Relaxed structures from a DFT study of a free-standing (011) film of 8 cation layers cut from polar orthorhombic (Pca21) ZrO2; polar axis c, with 3 H2O taken up on each face and 1 × (H⁺ taken off on the positive face and H⁺ added on the negative face) per 38 Å² cell

They can include metastable forms, forms that only their symmetry keeps from distorting, and reference structures, such as a clean host or a free molecule. Many lattices were held, and may come from another functional. Learned potentials proposed many of the starting structures, and made any amorphous part.

A film (12 H, 38 O and 16 Zr atoms), relaxed in r2SCAN+rVV10:
66
Lattice="5.2732 0 0 0 7.1749 0 0 0 31.9" pbc="T T F"
H 5.056 3.386 7.022
O 5.224 3.899 7.813
H 4.778 5.443 7.81
O 4.487 6.367 8.078
H 3.493 6.377 8.202
H 2.381 0.535 8.595
O 1.999 6.827 8.729
H 2.781 4.538 9.142
O 4.062 1.598 9.546
Zr 0.241 0.095 9.8
O 1.348 1.93 9.836
Zr 5.224 3.371 9.789
O 3.238 4.324 9.965
O 0.674 5.177 10.423
Zr 2.842 1.706 11.32
O 3.982 6.943 11.326
Zr 2.411 5.422 11.616
O 1.347 0.146 11.664
O 4.57 2.813 11.759
O 1.918 3.364 12.207
O 3.863 5.177 13.168
Zr 5.061 7.08 13.228
O 3.294 1.033 13.446
Zr 0.177 3.591 13.406
O 1.236 5.486 13.442
O 0.658 1.562 14.045
O 4.039 3.381 14.981
Zr 2.806 5.249 15.039
Zr 2.473 1.774 15.14
O 4.585 6.43 15.249
O 1.41 3.662 15.252
O 1.96 6.943 15.79
O 3.867 1.58 16.758
Zr 5.109 3.441 16.849
Zr 0.169 7.16 16.936
O 1.23 1.851 17.047
O 3.329 4.634 17.058
O 0.693 5.149 17.56
O 4.041 6.943 18.528
Zr 2.799 1.658 18.61
Zr 2.46 5.33 18.743
O 1.408 0.035 18.839
O 4.577 2.847 18.864
O 1.943 3.347 19.371
O 3.874 5.184 20.363
Zr 5.109 7.017 20.357
O 3.353 1.028 20.6
Zr 0.13 3.511 20.633
O 1.205 5.397 20.677
O 0.702 1.513 21.13
O 3.935 3.304 22.075
Zr 2.787 5.082 22.156
Zr 2.498 1.764 22.265
O 1.437 3.55 22.47
O 4.527 6.443 22.474
H 0.903 6.725 22.876
O 1.87 6.894 22.901
H 4.321 7.125 23.147
H 0.401 3.476 23.885
O 3.528 1.411 24.047
O 3.152 4.85 24.396
H 3.126 0.764 24.637
H 4.691 2.552 24.623
H 3.995 4.301 24.595
O 5.226 3.375 24.754
H 2.429 4.428 24.878

A film (12 H, 38 O and 16 Zr atoms), relaxed in r2SCAN+rVV10:
66
Lattice="5.2732 0 0 0 7.1749 0 0 0 31.6" pbc="T T F"
H 0.316 3.432 7.002
H 4.493 5.665 7.529
H 1.309 5.656 7.628
O 0.302 4.06 7.73
O 1.547 6.596 7.805
H 2.56 6.635 7.827
O 4.108 6.397 8.043
H 3.499 5.058 9.011
O 4.123 1.717 9.312
Zr 0.144 0.115 9.419
O 1.414 1.796 9.409
Zr 0.148 3.383 9.691
O 3.402 4.415 9.752
O 0.732 5.31 10.1
Zr 2.837 1.699 10.959
O 3.955 6.973 11.001
Zr 2.407 5.457 11.316
O 1.33 0.188 11.36
O 4.5 2.808 11.567
O 1.743 3.387 11.644
O 3.864 5.182 12.881
Zr 5.066 7.104 12.908
Zr 0.164 3.606 13.145
O 3.288 1.018 13.17
O 1.245 5.479 13.151
O 0.67 1.573 13.752
O 4.04 3.384 14.702
Zr 2.816 5.264 14.751
Zr 2.481 1.758 14.859
O 1.429 3.66 14.954
O 4.598 6.441 14.955
O 1.965 6.942 15.517
O 3.87 1.582 16.481
Zr 5.114 3.442 16.57
Zr 0.167 7.158 16.65
O 1.23 1.851 16.764
O 3.338 4.644 16.773
O 0.699 5.148 17.275
O 4.046 6.944 18.247
Zr 2.8 1.659 18.329
Zr 2.464 5.332 18.459
O 1.412 0.034 18.557
O 4.577 2.854 18.581
O 1.945 3.349 19.086
O 3.876 5.186 20.082
Zr 5.112 7.019 20.075
O 3.357 1.032 20.317
Zr 0.132 3.514 20.352
O 1.207 5.398 20.396
O 0.706 1.515 20.847
O 3.938 3.306 21.794
Zr 2.789 5.084 21.875
Zr 2.501 1.765 21.983
O 1.44 3.551 22.189
O 4.529 6.446 22.193
H 0.905 6.727 22.594
O 1.873 6.896 22.618
H 4.323 7.127 22.868
H 0.401 3.476 23.607
O 3.527 1.415 23.768
O 3.153 4.852 24.116
H 4.691 2.554 24.345
H 3.996 4.303 24.317
H 3.125 0.768 24.357
O 5.227 3.376 24.476
H 2.43 4.429 24.598

A film (12 H, 38 O and 16 Zr atoms), relaxed in r2SCAN+rVV10:
66
Lattice="5.2732 0 0 0 7.1749 0 0 0 31.8" pbc="T T F"
H 0.029 3.51 7.023
O 0.076 4.066 7.803
H 4.441 5.554 7.785
H 1.34 5.819 7.862
O 4.193 6.463 8.08
H 3.179 6.586 8.123
O 1.647 6.639 8.28
H 2.816 4.408 9.048
O 4.087 1.644 9.458
Zr 0.213 0.105 9.66
O 1.379 1.876 9.678
Zr 0.008 3.354 9.751
O 3.254 4.284 9.897
O 0.661 5.184 10.377
Zr 2.846 1.703 11.189
O 3.954 6.939 11.191
O 1.342 0.15 11.528
Zr 2.404 5.416 11.526
O 4.577 2.781 11.695
O 1.897 3.351 12.079
O 3.873 5.17 13.061
Zr 5.059 7.082 13.101
O 3.289 1.007 13.341
Zr 0.182 3.591 13.319
O 1.248 5.491 13.346
O 0.66 1.546 13.948
O 4.041 3.37 14.879
Zr 2.815 5.247 14.938
Zr 2.477 1.758 15.036
O 1.418 3.653 15.146
O 4.594 6.424 15.138
O 1.969 6.933 15.699
O 3.87 1.571 16.657
Zr 5.113 3.431 16.749
Zr 0.17 7.15 16.829
O 1.233 1.842 16.944
O 3.335 4.629 16.955
O 0.696 5.139 17.457
O 4.045 6.935 18.425
Zr 2.801 1.649 18.508
Zr 2.463 5.323 18.64
O 1.411 0.026 18.737
O 4.58 2.839 18.762
O 1.947 3.339 19.267
O 3.877 5.176 20.26
Zr 5.112 7.01 20.254
O 3.357 1.021 20.498
Zr 0.134 3.504 20.531
O 1.209 5.389 20.575
O 0.707 1.505 21.028
O 3.94 3.296 21.973
Zr 2.791 5.075 22.053
Zr 2.502 1.756 22.164
O 1.442 3.542 22.368
O 4.531 6.435 22.372
H 0.907 6.717 22.774
O 1.875 6.886 22.799
H 4.326 7.117 23.046
H 0.406 3.467 23.784
O 3.533 1.403 23.946
O 3.158 4.842 24.294
H 3.131 0.756 24.535
H 4.695 2.543 24.521
H 4.001 4.292 24.493
O 5.23 3.366 24.653
H 2.435 4.422 24.777
